Relaxed surfaces of BaPd2Au3 (P6/mmm)

Miller indices refer to the conventional cell with roughly a = 5.7 Å, c = 4.6 Å. A slab's termination, or an adsorbate's site, needn't be the most stable one. Unless it was free, the lattice is the bulk crystal's, which may come from another functional.

A (10-10) slab (6 Au, 2 Ba and 4 Pd atoms), relaxed in r2SCAN with the first 6 atoms held:
12
Lattice="4.5157 0 0 0 5.6546 0 0 0 23.9617" pbc="T T F"
Pd 0 2.827 6.99
Au 2.258 1.438 7.498
Au 2.258 4.217 7.498
Pd 0 0 8.06
Au 2.258 0 9.915
Ba 0 2.827 9.915
Pd 0 0 11.607
Au 2.258 1.413 12.395
Au 2.258 4.241 12.395
Pd 0 2.827 13.284
Ba 0 0 14.782
Au 2.258 2.827 14.881

A (10-10) slab with S added as an adsorbate (12 Au, 4 Ba, 8 Pd and 1 S atoms), relaxed in r2SCAN with the first 12 atoms held:
25
Lattice="4.5157 5.6546 0 -4.5157 5.6546 0 0 0 23.9617" pbc="T T F"
Pd 0 2.827 6.99
Pd 0 8.482 6.99
Au -2.258 4.217 7.498
Au 2.258 4.217 7.498
Au -2.258 7.092 7.498
Au 2.258 7.092 7.498
Pd 0 0 8.06
Pd 0 5.655 8.06
Ba 0 2.827 9.915
Au -2.258 5.655 9.915
Au 2.258 5.655 9.915
Ba 0 8.482 9.915
Pd 0 5.764 11.56
Pd 0 11.199 11.56
Au -2.176 4.246 12.386
Au 2.174 4.247 12.386
Au -2.341 7.063 12.386
Au 2.34 7.063 12.385
Pd -0.001 8.481 12.922
Pd -0.001 2.827 13.501
Ba -0.001 5.664 14.83
Au -2.076 8.482 14.823
Au 2.073 8.482 14.823
Ba -0.001 11.298 14.829
S -0.001 8.482 16.22

A (10-10) slab with S added as an adsorbate (12 Au, 4 Ba, 8 Pd and 1 S atoms), relaxed in r2SCAN with the first 12 atoms held:
25
Lattice="4.5157 5.6546 0 -4.5157 5.6546 0 0 0 23.9617" pbc="T T F"
Pd 0 2.827 6.99
Pd 0 8.482 6.99
Au -2.258 4.217 7.498
Au 2.258 4.217 7.498
Au -2.258 7.092 7.498
Au 2.258 7.092 7.498
Pd 0 0 8.06
Pd 0 5.655 8.06
Ba 0 2.827 9.915
Au -2.258 5.655 9.915
Au 2.258 5.655 9.915
Ba 0 8.482 9.915
Pd 0.004 5.651 11.622
Pd 4.512 5.651 11.622
Au -2.258 7.089 12.32
Au 2.258 7.105 12.303
Au 2.258 4.266 12.39
Au -2.258 4.294 12.459
Pd 0.02 2.868 13.15
Pd -0.02 8.523 13.15
Au 2.258 8.442 14.75
Au -2.258 8.34 14.805
Ba 0.039 5.659 14.985
Ba 4.477 5.659 14.985
S 2.258 7.02 16.583

A (10-10) slab with S added as an adsorbate (12 Au, 4 Ba, 8 Pd and 1 S atoms), relaxed in r2SCAN with the first 12 atoms held:
25
Lattice="4.5157 5.6546 0 -4.5157 5.6546 0 0 0 23.9617" pbc="T T F"
Pd 0 2.827 6.99
Pd 0 8.482 6.99
Au -2.258 4.217 7.498
Au 2.258 4.217 7.498
Au -2.258 7.092 7.498
Au 2.258 7.092 7.498
Pd 0 0 8.06
Pd 0 5.655 8.06
Ba 0 2.827 9.915
Au -2.258 5.655 9.915
Au 2.258 5.655 9.915
Ba 0 8.482 9.915
Pd 0 0 11.63
Pd 0 5.655 11.63
Au 2.258 4.24 12.348
Au -2.258 7.07 12.348
Au -2.258 4.262 12.395
Au 2.258 7.047 12.395
Pd -0.028 2.827 13.153
Pd 0.028 8.482 13.153
Au 2.258 2.827 14.7
Au -2.258 2.827 14.828
Ba 0 0 14.996
Ba 0 5.655 14.996
S 2.258 2.827 16.925

A (10-10) slab (12 Au, 4 Ba and 8 Pd atoms), relaxed in r2SCAN with the first 12 atoms held:
24
Lattice="4.5157 5.6546 0 -4.5157 5.6546 0 0 0 23.9617" pbc="T T F"
Pd 0 2.827 6.99
Pd 0 8.482 6.99
Au -2.258 4.217 7.498
Au 2.258 4.217 7.498
Au -2.258 7.092 7.498
Au 2.258 7.092 7.498
Pd 0 0 8.06
Pd 0 5.655 8.06
Ba 0 2.827 9.915
Au -2.258 5.655 9.915
Au 2.258 5.655 9.915
Ba 0 8.482 9.915
Pd 0 0.003 11.61
Pd 0 5.651 11.61
Au -2.26 4.243 12.395
Au 2.258 4.243 12.395
Au -2.257 7.066 12.395
Au 2.256 7.067 12.395
Pd -0.001 2.827 13.28
Pd -0.001 8.481 13.281
Ba -0.001 5.657 14.785
Ba -0.001 11.305 14.785
Au 2.258 2.827 14.871
Au 2.255 8.482 14.872
